Relaxed structures: amorphous SiO2/HfO2 with an oxide layer of 75% Bi and 25% Ge

Each slab has the added oxide between SiO2 below and HfO2 above. Learned potentials melted, quenched and relaxed it. DFT then relaxed only its middle, for up to 12 steps.

A slab (Bi6Ge2Hf24O109Si24), relaxed in r2SCAN:
165
Lattice="10.5 0 0 0 10.5 0 0 0 30" pbc="T T F"
O 1.498 8.148 5.387
O 4.139 8.991 5.516
O 9.318 9.075 5.489
O 3.448 6.298 5.807
O 6.758 9.815 5.756
Si 2.994 7.885 5.99
Si 0.307 8.926 6.178
O 0.81 10.486 6.281
Si 5.265 9.789 6.442
Si 8.231 9.89 6.415
O 5.073 0.924 6.617
O 8.931 0.849 6.806
O 4.364 3.748 6.847
O 0.397 2.699 7.059
Si 3.603 5.219 7.067
Si 0.012 1.104 7.169
Si 4.455 2.186 7.454
O 2.082 4.79 7.498
O 2.825 8.132 7.597
O 10.45 8.149 7.596
O 2.952 1.601 7.652
O 5.263 8.869 7.82
O 8.076 9.159 7.848
Si 1.056 3.74 8.168
O 4.382 6.175 8.175
O 8.307 6.559 8.267
Si 9.045 8.014 8.426
Si 4.171 7.804 8.456
O 0.596 0.721 8.668
O 5.297 2.321 8.853
Si 2.056 1.378 8.986
O 6.665 4.502 8.968
O 10.365 4.466 8.974
O 1.788 2.927 9.396
Si 7.563 5.762 9.462
Si 5.788 3.473 9.886
O 4.087 8.153 9.987
O 9.275 8.309 9.998
O 2.822 0.528 10.098
O 6.537 6.725 10.27
Si 10.117 4.612 10.576
O 8.686 5.373 10.577
O 4.466 3.938 10.766
O 6.83 3.119 11.091
O 0.834 5.501 11.166
O 9.957 3.307 11.527
Si 3.858 8.177 11.566
Si 9.163 8.486 11.596
Si 2.936 0.479 11.715
O 2.4 7.551 11.778
Si 6.556 6.921 11.889
O 3.841 9.699 12.111
O 9.473 9.995 12.077
O 3.698 1.795 12.223
Si 1.127 6.675 12.223
O 7.719 8.013 12.174
O 1.479 0.329 12.349
Si 4.025 3.384 12.267
O 5.069 7.41 12.311
O 10.29 7.57 12.293
Si 6.813 3.863 12.556
O 6.872 5.49 12.589
O 2.84 4.176 12.955
Si 0.069 0.102 13.128
Si 9.637 3.075 13.129
O 5.373 3.482 13.216
O 8.028 3.236 13.387
O 10.049 1.575 13.559
O 1.432 6.331 13.765
O 10.367 4.173 14.032
O 0.27 9.687 14.43
Bi 1.812 4.571 14.785
O 6.816 7.697 15.001
Bi 1.946 8.358 15.177
Bi 8.86 6.867 15.313
Bi 5.543 1.443 15.514
O 3.819 0.421 16.09
O 6.924 10.499 16.083
O 7.975 5.252 16.226
O 2.956 6.333 16.177
O 0.534 7.154 16.212
Ge 6.802 8.795 16.355
O 8.949 2.259 16.775
Bi 9.984 0.438 16.897
Bi 4.934 6.129 16.964
O 8.389 8.307 17.032
O 5.873 2.768 17.11
O 1.911 9.196 17.142
O 5.318 8.273 17.177
Hf 7.834 3.731 17.426
O 1.415 1.333 17.542
Ge 2.888 0.206 17.57
Hf 1.596 6.738 18
O 1.176 4.812 18.213
O 3.757 6.801 18.648
O 3.539 1.698 18.658
O 6.361 4.674 18.743
O 10.227 7.069 18.8
O 9.091 4.287 18.886
O 3.687 9.727 18.906
O 9.86 10.068 18.875
Hf 1.801 2.975 19.083
O 3.567 4.146 19.072
O 6.9 7.17 19.098
O 6.883 9.683 19.071
Hf 5.233 2.963 19.225
O 7.405 2.319 19.29
Hf 8.643 8.269 19.294
Hf 5.229 8.332 19.39
O 10.322 2.286 19.479
Si 8.849 2.858 19.99
O 1.724 6.624 20.167
Hf 10.36 5.567 20.289
Hf 3.414 5.568 20.538
Hf 6.847 5.663 20.527
Hf 3.424 0.325 20.614
Hf 0.071 0.421 20.613
Hf 7.048 0.452 20.614
O 5.249 1.463 20.595
O 1.852 1.577 20.604
O 8.702 6.665 20.734
O 5.105 6.764 20.796
O 1.597 4.201 20.881
O 5.265 4.171 20.997
O 8.685 9.437 21.018
O 1.679 9.626 21.014
O 8.765 1.513 21.067
O 8.642 4.086 21.094
O 5.158 9.474 21.054
O 3.422 0.107 22.668
O 6.942 0.109 22.673
O 10.437 0.115 22.674
O 3.438 5.36 22.672
O 6.92 5.363 22.674
O 10.438 5.364 22.669
O 3.431 2.831 22.855
O 6.927 2.837 22.861
O 10.432 2.841 22.871
O 3.435 8.083 22.863
O 6.939 8.087 22.871
O 10.437 8.087 22.861
Hf 1.685 3.954 23.152
Hf 5.177 3.956 23.156
Hf 8.679 3.952 23.154
Hf 1.686 9.204 23.154
Hf 5.185 9.198 23.153
Hf 8.689 9.206 23.16
Hf 3.429 1.367 24.25
Hf 6.93 1.37 24.252
Hf 10.433 1.368 24.258
Hf 3.434 6.616 24.256
Hf 6.933 6.616 24.258
Hf 10.437 6.62 24.252
O 1.681 0.076 24.63
O 5.179 0.076 24.616
O 8.687 0.078 24.631
O 1.686 5.327 24.623
O 5.179 5.324 24.634
O 8.682 5.326 24.62
O 1.686 2.518 24.68
O 5.177 2.517 24.68
O 8.675 2.517 24.68
O 1.684 7.769 24.682
O 5.184 7.766 24.683
O 8.689 7.766 24.683

A slab (Bi6Ge2Hf24O109Si24), relaxed in r2SCAN:
165
Lattice="10.5 0 0 0 10.5 0 0 0 30" pbc="T T F"
O 9.98 6.447 5.382
O 8.835 9.25 5.403
O 1.002 4.284 5.729
O 8.344 1.584 5.81
Si 9.176 7.733 6.021
O 3.7 4.014 6.146
O 8.813 4.104 6.124
O 4.013 0.08 6.184
O 2.123 1.965 6.249
Si 10.143 5.045 6.223
O 7.734 7.048 6.213
O 5.351 8.254 6.177
Si 8.335 0.041 6.332
O 6.27 3.27 6.394
Si 7.845 2.907 6.645
Si 2.203 3.553 6.554
O 1.362 9.98 6.608
O 6.756 10.362 6.671
Si 2.582 0.539 6.836
O 5.545 5.747 6.764
Si 5.262 9.753 6.8
Si 6.294 7.138 6.894
Si 5.084 4.227 6.962
O 10.095 8.07 7.317
O 9.394 0.018 7.587
Si 0.196 9.522 7.673
O 10.331 5.324 7.825
O 1.98 3.914 8.142
O 7.871 2.614 8.26
O 2.798 0.661 8.436
O 6.611 7.559 8.441
O 4.989 9.603 8.387
O 4.756 4.007 8.532
Si 0.583 4.335 8.872
O 10.26 2.956 9.044
O 0.914 9.46 9.122
Si 6.143 8.873 9.243
O 7.37 9.894 9.444
Si 8.765 2.749 9.606
Si 2.154 10.294 9.787
Si 4.878 4.569 10.076
O 0.807 5.157 10.191
O 3.418 5.175 10.36
O 8.685 1.405 10.521
O 8.406 4.09 10.48
O 5.558 8.453 10.65
O 5.752 5.831 10.732
O 2.73 9.021 10.741
Si 7.716 0.138 10.832
O 5.411 3.233 10.799
O 1.828 0.98 10.863
Si 2.057 5.041 11.194
O 6.345 0.75 11.446
O 8.823 6.667 11.437
Si 5.528 7.189 11.643
O 2.162 3.522 11.772
Si 8.796 5.038 11.752
O 8.373 9.454 11.762
Si 5.492 2.052 11.897
O 1.876 6.471 11.985
Si 2.596 7.985 12.037
Si 2.395 1.934 12.072
O 3.981 1.593 12.194
O 10.176 4.534 12.435
O 4.118 7.445 12.431
Si 8.299 7.918 12.372
O 6.739 7.516 12.697
O 7.71 4.869 12.947
O 6.277 2.653 13.164
O 1.819 8.68 13.265
O 1.721 1.62 13.515
O 5.188 5.052 13.616
O 9.185 7.976 13.734
Si 6.528 4.142 13.753
O 2.301 4.734 14.316
Bi 0.189 5.386 14.271
Bi 0.188 9.285 14.528
Bi 3.877 5.964 14.952
O 4.375 1.928 15.264
Bi 2.19 2.642 15.313
O 6.946 3.926 15.302
O 0.02 3.612 15.389
O 5.084 9.419 15.687
O 0.688 7.769 15.88
Ge 4.328 0.396 16.221
Bi 6.947 8.506 16.306
O 8.549 9.809 16.262
O 4.301 4.54 16.413
Hf 5.674 3.139 16.567
O 2.605 0.491 16.659
O 9.237 5.782 16.815
O 5.676 1.077 17.202
O 8.872 2.061 17.186
Ge 0.122 6.757 17.194
Hf 9.871 3.701 17.325
O 1.317 5.463 17.49
Hf 8.758 0.298 18.084
O 6.417 3.646 18.301
O 0.816 2.647 18.386
O 7.129 9.011 18.359
O 0.226 10.397 18.386
O 3.662 7.523 18.718
Hf 2.041 0.773 18.752
O 3.703 2.231 18.771
O 0.441 7.519 18.753
O 3.85 10.193 18.768
Bi 5.847 5.984 18.939
O 7.344 1.304 19.222
Hf 2.256 6.213 19.205
Hf 5.384 0.979 19.261
O 9.259 4.163 19.257
O 4.02 5.08 19.413
Hf 7.474 3.247 20.143
O 8.961 9.971 20.098
Hf 0.269 3.273 20.315
Hf 3.795 8.793 20.264
Hf 0.138 8.854 20.283
O 1.927 9.891 20.297
Hf 3.561 3.405 20.37
O 1.791 4.625 20.4
Hf 7.33 8.797 20.428
O 6.73 5.022 20.461
O 5.589 9.993 20.61
O 1.968 2.043 20.722
O 5.595 7.464 20.66
O 5.439 2.414 20.758
O 2.066 7.417 20.825
O 8.972 7.565 20.826
O 9.136 2.233 20.897
O 0.278 3.36 22.455
O 3.777 3.358 22.458
O 7.281 3.363 22.461
O 0.283 8.609 22.468
O 3.792 8.612 22.466
O 7.287 8.614 22.471
O 0.283 0.835 22.649
O 3.783 0.836 22.656
O 7.283 0.839 22.662
O 0.283 6.088 22.654
O 3.783 6.089 22.653
O 7.283 6.089 22.66
Hf 2.032 1.954 22.94
Hf 5.532 1.954 22.947
Hf 9.034 1.954 22.943
Hf 2.034 7.205 22.948
Hf 5.534 7.206 22.952
Hf 9.034 7.208 22.953
Hf 0.281 4.618 24.038
Hf 3.779 4.619 24.04
Hf 7.281 4.619 24.044
Hf 0.285 9.872 24.045
Hf 3.784 9.87 24.047
Hf 7.285 9.872 24.052
O 2.03 3.329 24.408
O 5.53 3.329 24.414
O 9.032 3.33 24.412
O 2.037 8.58 24.417
O 5.535 8.582 24.422
O 9.035 8.581 24.425
O 2.031 0.522 24.471
O 5.531 0.521 24.476
O 9.038 0.523 24.473
O 2.032 5.768 24.469
O 5.529 5.768 24.476
O 9.034 5.769 24.473

A slab (Bi6Ge2Hf24O109Si24), relaxed in r2SCAN:
165
Lattice="10.5 0 0 0 10.5 0 0 0 30" pbc="T T F"
O 6.786 10.088 5.48
O 1.712 0.873 5.609
O 9.535 0.22 5.686
O 4.285 0.281 5.673
O 4.627 8.132 5.74
O 7.779 2.079 6.04
O 3.583 2.873 6.032
O 4.343 5.45 5.987
O 2.183 6.984 6.055
Si 5.308 9.598 6.091
Si 8.001 0.454 6.218
Si 3.167 1.306 6.241
Si 0.483 0.132 6.42
O 9.868 6.897 6.364
Si 3.774 6.914 6.451
O 8.024 4.979 6.631
O 0.832 9.074 6.694
Si 4.42 4.039 6.815
Si 0.841 7.464 6.843
Si 7.532 3.424 6.963
O 5.934 3.531 7.022
Si 8.569 6.41 7.254
O 7.524 7.674 7.496
O 5.565 9.463 7.688
O 7.997 10.326 7.747
O 3.092 1.121 7.846
O 0.487 0.898 7.867
O 3.866 6.94 8.096
Si 7.041 9.083 8.249
O 8.294 2.97 8.315
O 3.903 4.361 8.329
O 1.005 6.893 8.367
Si 1.804 0.98 8.812
O 9.058 6.115 8.764
O 0.652 4.441 9.248
Si 3.947 5.738 9.202
Si 0.077 5.957 9.348
O 2.002 2.377 9.632
O 7.116 9.052 9.826
Si 8.468 2.76 9.942
O 1.807 10.284 9.906
O 5.262 6.039 10.092
O 2.675 5.467 10.167
Si 1.934 3.938 10.254
O 7.489 1.494 10.408
O 9.913 2.063 10.386
Bi 8.714 10.181 10.561
Bi 4.88 1.776 10.676
O 8.263 4.121 10.772
O 10.408 6.384 10.904
O 3.507 3.449 11.175
Si 2.177 10.419 11.521
O 3.694 0.422 11.662
O 1.01 3.733 11.658
Si 5.349 6.513 11.654
Si 0.189 2.31 11.841
O 6.848 7.084 11.944
O 4.241 7.636 11.983
O 1.069 0.981 12.118
Bi 9.431 5.11 12.267
O 2.028 9.013 12.301
O 7.97 9.604 12.376
O 5.372 2.598 12.559
Si 4.254 3.807 12.626
O 5.099 5.203 12.571
O 9.615 2.726 12.944
Si 7.458 8.2 12.982
Si 3.079 8.03 13.092
O 2.455 6.713 13.75
O 8.706 7.385 13.681
O 3.195 3.91 13.805
O 6.355 8.604 14.063
Bi 7.715 2.042 14.245
O 3.808 8.876 14.297
O 7.469 3.915 15.14
Hf 3.217 5.397 15.144
Si 5.121 8.281 15.056
O 4.894 6.685 15.24
Ge 8.957 7.836 15.404
O 9.008 9.555 15.438
O 9.362 1.966 15.719
O 4.136 1.102 15.907
O 7.053 0.901 16.028
O 0.071 7.456 15.975
O 4.523 4.303 16.15
O 9.619 5.122 16.197
O 7.544 7.186 16.216
Hf 6.228 5.13 16.419
O 1.731 5.346 16.506
O 5.453 9.056 16.473
Ge 5.504 0.367 16.61
Si 0.272 6.064 16.786
Hf 9.161 0.311 16.964
Hf 8.863 3.466 16.996
Bi 2.379 1.495 17.096
O 0.485 0.123 17.708
O 7.025 3.852 17.755
O 5.635 6.374 17.866
Hf 6.96 7.894 18.184
O 5.644 0.645 18.326
O 0 3.47 18.275
O 8.164 9.613 18.299
O 8.556 1.878 18.37
O 0.265 6.22 18.405
O 3.073 10.451 18.4
O 2.782 2.937 18.721
O 8.165 6.496 18.685
O 2.987 6.239 18.89
Hf 1.702 4.739 18.982
Hf 6.605 2.079 19.424
O 5.514 8.402 19.573
Hf 1.452 10.062 19.63
O 5.096 3.341 19.785
O 0.041 8.706 19.827
Bi 4.757 6.144 19.88
Hf 9.408 6.228 20.137
Hf 4.47 10.062 20.053
Hf 9.73 2.837 20.166
Hf 8.993 9.869 20.223
O 0.152 0.966 20.294
Si 3.626 2.869 20.319
O 8.307 4.481 20.526
O 0.334 4.662 20.48
O 2.816 8.848 20.516
O 3.018 1.333 20.646
O 5.691 0.946 20.731
O 8.162 1.35 20.665
O 2.895 4.317 20.684
O 8.142 8.125 20.679
O 4.094 2.93 22.291
O 9.345 2.926 22.287
O 4.095 6.429 22.29
O 9.344 6.425 22.288
O 4.094 9.927 22.29
O 9.344 9.925 22.288
O 1.566 2.926 22.486
O 6.817 2.925 22.485
O 1.566 6.428 22.485
O 6.815 6.426 22.483
O 1.566 9.928 22.486
O 6.815 9.926 22.483
Hf 2.679 1.177 22.774
Hf 7.929 1.176 22.77
Hf 2.679 4.679 22.774
Hf 7.93 4.676 22.77
Hf 2.68 8.178 22.773
Hf 7.929 8.177 22.771
Hf 0.092 2.925 23.874
Hf 5.344 2.926 23.875
Hf 0.091 6.425 23.873
Hf 5.343 6.425 23.874
Hf 0.093 9.925 23.875
Hf 5.343 9.925 23.875
O 4.045 1.179 24.248
O 9.294 1.179 24.245
O 4.045 4.683 24.25
O 9.295 4.678 24.247
O 4.046 8.179 24.249
O 9.295 8.177 24.246
O 1.237 1.175 24.298
O 6.487 1.176 24.297
O 1.236 4.676 24.296
O 6.487 4.675 24.296
O 1.237 8.176 24.298
O 6.488 8.175 24.294

A slab (Bi6Ge2Hf24O109Si24), relaxed in r2SCAN:
165
Lattice="10.5 0 0 0 10.5 0 0 0 29" pbc="T T F"
O 10.209 9.089 5.027
O 7.659 10.104 5.017
O 9.969 1.146 5.114
O 5.818 1.536 5.132
O 5.078 9.391 5.092
O 4.571 6.675 5.208
O 2.568 8.235 5.227
O 1.618 2.688 5.377
Si 9.177 10.267 5.547
Si 6.171 0 5.593
O 4.926 4.071 5.579
O 2.42 5.132 5.619
Si 4.148 8.184 5.681
Si 1.2 8.951 5.741
O 7.561 3.459 5.766
O 1.77 10.483 5.753
Si 0.911 1.338 5.883
Si 6.017 2.934 5.971
Si 4.015 5.354 5.996
Si 1.333 4.062 6.212
O 10.188 4.301 6.219
Si 8.727 3.839 6.856
O 0.701 8.116 7.045
O 6.209 0.022 7.223
O 9.097 10.41 7.187
O 4.386 8.223 7.304
O 0.667 1.459 7.483
O 5.759 2.565 7.542
O 4.184 5.686 7.605
O 1.819 3.884 7.734
O 8.077 5.046 7.717
O 8.884 2.545 7.829
Si 9.695 1.157 8.073
Si 5.887 1.155 8.333
Si 4.749 7.035 8.364
O 6.361 6.863 8.574
Si 0.97 7.788 8.58
O 1.437 6.241 8.733
Si 7.324 5.639 9.004
O 4.556 0.718 9.119
Si 1.685 4.696 9.104
O 10.006 7.979 9.346
O 2.022 8.703 9.389
O 7.008 1.402 9.501
O 9.802 0.65 9.589
O 6.313 4.619 9.786
O 4.226 7.44 9.809
O 3.066 4.442 9.911
O 8.519 5.974 10.024
O 0.5 4.095 10.054
Si 9.381 7.198 10.646
Si 3.115 8.356 10.556
Si 4.249 0.703 10.709
O 3.266 1.95 10.989
Si 6.998 1.594 11.122
O 3.627 9.794 11.103
Si 9.807 0.699 11.195
Si 3.304 3.542 11.227
Si 6.179 4.452 11.39
O 0.172 6.792 11.491
O 5.596 0.935 11.601
O 0.13 2.009 11.627
Si 0.464 3.57 11.602
O 8.273 0.821 11.733
O 7.097 3.125 11.699
O 8.288 7.813 11.722
O 4.68 4.045 11.875
O 2.771 7.53 11.863
O 10.444 9.867 11.876
O 6.523 5.825 12.149
O 2.009 3.813 12.185
O 10.071 4.433 12.59
Si 7.368 7.05 12.854
Bi 1.46 6.371 12.989
O 6.449 8.145 13.631
Ge 0.031 9.644 13.623
O 8.172 6.284 14.042
O 1.194 8.355 14.095
O 0.31 0.731 14.225
Bi 9.06 4.506 14.522
O 9.256 8.854 14.527
Bi 4.098 7.757 15.005
O 0.152 5.723 15.162
Bi 7.155 9.45 15.262
O 5.309 6.128 15.691
Bi 0.189 7.657 16.039
Bi 0.119 1.727 16.056
O 5.161 9.077 16.1
O 7.792 4.783 16.544
Ge 6.794 6.229 16.528
O 2.526 7.68 16.534
O 7.762 7.739 16.548
O 8.812 0.718 16.642
O 1.76 0.734 16.765
O 9.744 9.151 18.247
O 9.307 2.773 18.323
O 6.8 2.592 18.435
O 3.949 2.716 18.389
O 3.994 5.946 18.447
O 6.661 6.215 18.35
Hf 8.143 0.994 18.503
Hf 2.613 1.06 18.537
O 1.435 2.796 18.46
O 1.448 5.989 18.467
O 9.218 6.15 18.47
O 7.032 9.683 18.494
Hf 2.739 7.621 18.561
Hf 8.099 4.367 18.685
O 2.036 9.546 18.716
Hf 8.235 7.928 18.801
Hf 2.824 4.35 18.923
O 4.387 0.618 19.595
O 4.407 8.055 19.699
O 9.596 0.779 19.898
Hf 5.412 2.546 19.879
Hf 5.385 6.111 19.95
Hf 0.346 9.529 19.903
Hf 0.112 2.636 19.971
Hf 0.115 6.106 20.013
Hf 5.666 9.639 19.993
O 9.494 4.361 20.239
O 4.292 4.322 20.327
O 6.796 4.438 20.306
O 6.806 0.921 20.444
O 1.574 0.974 20.354
O 1.591 7.727 20.387
O 6.847 7.817 20.42
O 9.553 7.879 20.372
O 1.537 4.359 20.488
O 0.412 2.61 22.076
O 5.663 2.612 22.081
O 0.418 6.113 22.079
O 5.666 6.11 22.08
O 0.415 9.614 22.079
O 5.666 9.613 22.081
O 2.941 2.612 22.279
O 8.192 2.611 22.276
O 2.945 6.11 22.277
O 8.194 6.111 22.274
O 2.944 9.612 22.277
O 8.193 9.611 22.283
Hf 1.83 0.86 22.562
Hf 7.081 0.861 22.566
Hf 1.831 4.361 22.563
Hf 7.08 4.361 22.563
Hf 1.832 7.861 22.563
Hf 7.082 7.861 22.565
Hf 4.416 2.611 23.668
Hf 9.667 2.61 23.664
Hf 4.418 6.109 23.667
Hf 9.667 6.11 23.664
Hf 4.418 9.611 23.666
Hf 9.67 9.61 23.668
O 0.466 0.862 24.036
O 5.714 0.863 24.038
O 0.463 4.361 24.034
O 5.713 4.36 24.037
O 0.465 7.862 24.035
O 5.715 7.859 24.037
O 3.272 0.862 24.09
O 8.524 0.863 24.092
O 3.271 4.362 24.092
O 8.522 4.361 24.087
O 3.274 7.862 24.089
O 8.524 7.858 24.091

A slab (Bi6Ge2Hf24O109Si24), relaxed in r2SCAN:
165
Lattice="10.5 0 0 0 10.5 0 0 0 30" pbc="T T F"
O 7.376 3.233 5.303
O 6.539 0.26 5.712
Si 7.037 1.801 6.089
O 9.09 5.178 6.204
Si 7.638 4.477 6.344
O 6.461 5.6 6.258
O 8.537 1.467 6.616
O 4.227 7.091 6.717
O 10.352 9.984 6.673
O 5.668 2.308 6.828
O 6.605 8.215 6.776
O 0.634 2.072 6.897
O 10.481 7.232 6.932
Si 6.073 9.755 6.928
Si 5.798 6.813 7.087
O 4.453 9.65 7.065
Si 9.944 0.983 7.203
O 2.06 8.692 7.198
O 3.15 3.108 7.294
O 0.946 4.693 7.305
Si 10.15 5.696 7.329
Si 0.469 8.68 7.449
Si 3.575 8.362 7.535
Si 1.544 3.213 7.634
O 7.687 3.846 7.842
Si 4.573 2.698 7.954
O 6.627 10.364 8.344
O 5.784 6.479 8.694
O 9.738 0.863 8.803
O 9.519 5.755 8.822
O 4.537 1.378 8.91
O 5.279 3.87 8.869
O 0.088 8.867 9.031
O 3.736 7.984 9.124
O 1.504 2.949 9.222
Si 6.876 3.673 9.227
Si 5.978 0.838 9.476
O 7.025 2.13 9.71
Si 10.486 10.298 9.771
Si 4.802 7.016 9.935
O 1.427 0.43 10.088
Si 8.749 5.809 10.239
O 7.487 4.754 10.27
Si 1.804 1.992 10.509
O 8.37 7.36 10.601
O 4.058 5.752 10.69
O 5.856 0.179 10.913
O 3.297 2.169 10.995
O 9.512 9.897 11.005
O 5.478 7.812 11.194
O 9.688 5.279 11.445
Si 9.147 8.411 11.586
O 0.806 2.245 11.807
O 1.721 5.569 11.867
O 0.069 7.683 11.94
Si 3.293 5.762 12.138
Bi 7.874 1.531 12.174
Si 0.279 6.096 12.306
Bi 4.387 0.903 12.397
O 6.016 2.269 12.735
O 3.542 7.228 12.791
Si 5.06 7.929 12.816
O 8.298 8.76 12.899
O 1.711 0.086 13.075
O 3.793 4.663 13.232
Si 1.307 1.641 13.264
O 8.496 3.214 13.268
O 4.896 9.37 13.476
O 2.691 2.389 13.719
O 6.001 6.992 13.726
Bi 6.599 4.425 13.813
O 0.108 6.02 13.898
O 8.132 0.546 14.236
Bi 1.456 8.823 14.26
O 0.251 1.901 14.405
Si 8.491 9.423 14.399
Si 3.282 3.697 14.487
O 8.092 5.978 14.709
O 10.002 9.332 14.92
Hf 8.965 2.309 15.139
Si 9.634 5.701 15.158
O 4.577 3.197 15.294
O 7.394 8.746 15.355
O 7.218 3.238 15.514
O 2.183 4.339 15.456
O 9.874 4.154 15.579
Ge 6.657 7.11 15.55
O 5.799 5.495 15.852
O 2.597 9.388 15.86
Bi 4.524 9.947 16.138
O 9.901 6.607 16.457
O 5.092 7.903 16.471
Hf 1.075 3.371 16.801
O 2.047 1.653 16.855
Hf 5.793 3.625 16.863
O 9.699 1.929 16.993
O 7.257 6.952 17.34
O 5.92 1.732 17.604
Hf 8.925 6.002 18.092
Hf 5.237 6.678 18.133
O 7.488 4.495 18.181
O 10.494 4.632 18.175
O 4.663 4.719 18.201
O 3.952 10.286 18.315
O 0.659 10.124 18.419
O 2.22 3.55 18.507
O 7.67 10.277 18.521
Hf 9.539 0.845 18.653
Hf 2.268 1.079 18.723
O 3.606 7.522 18.955
Ge 6.493 1.195 19.182
O 9.009 7.519 19.42
O 0.419 1.991 19.575
O 8.103 2 19.611
O 6.002 7.887 19.626
Hf 0.723 3.955 19.941
Bi 0.702 8.619 19.937
Hf 4.221 9.103 19.93
O 5.784 2.623 20.049
Hf 3.986 3.801 19.981
Hf 7.696 8.894 20.009
O 3.249 2.008 20.149
Hf 7.429 3.898 20.109
O 9.315 4.835 20.446
O 5.959 10.391 20.41
O 2.402 9.961 20.467
O 9.462 10.012 20.485
O 2.372 4.981 20.595
O 5.842 5.083 20.55
O 0.647 3.785 22.175
O 4.141 3.785 22.174
O 7.644 3.79 22.169
O 0.641 9.036 22.172
O 4.15 9.037 22.17
O 7.64 9.038 22.172
O 0.643 1.061 22.372
O 4.146 1.061 22.365
O 7.644 1.066 22.356
O 0.646 6.31 22.367
O 4.144 6.313 22.363
O 7.643 6.313 22.364
Hf 2.395 5.196 22.659
Hf 5.893 5.197 22.654
Hf 9.393 5.199 22.654
Hf 2.393 10.448 22.654
Hf 5.896 10.445 22.654
Hf 9.391 10.448 22.655
Hf 0.644 2.534 23.759
Hf 4.146 2.53 23.756
Hf 7.644 2.532 23.751
Hf 0.644 7.782 23.755
Hf 4.145 7.782 23.754
Hf 7.643 7.782 23.756
O 2.393 3.824 24.133
O 5.892 3.823 24.125
O 9.392 3.826 24.126
O 2.394 9.075 24.123
O 5.893 9.074 24.13
O 9.389 9.075 24.127
O 2.396 1.383 24.182
O 5.898 1.381 24.179
O 9.389 1.384 24.182
O 2.396 6.634 24.182
O 5.892 6.632 24.181
O 9.394 6.634 24.18
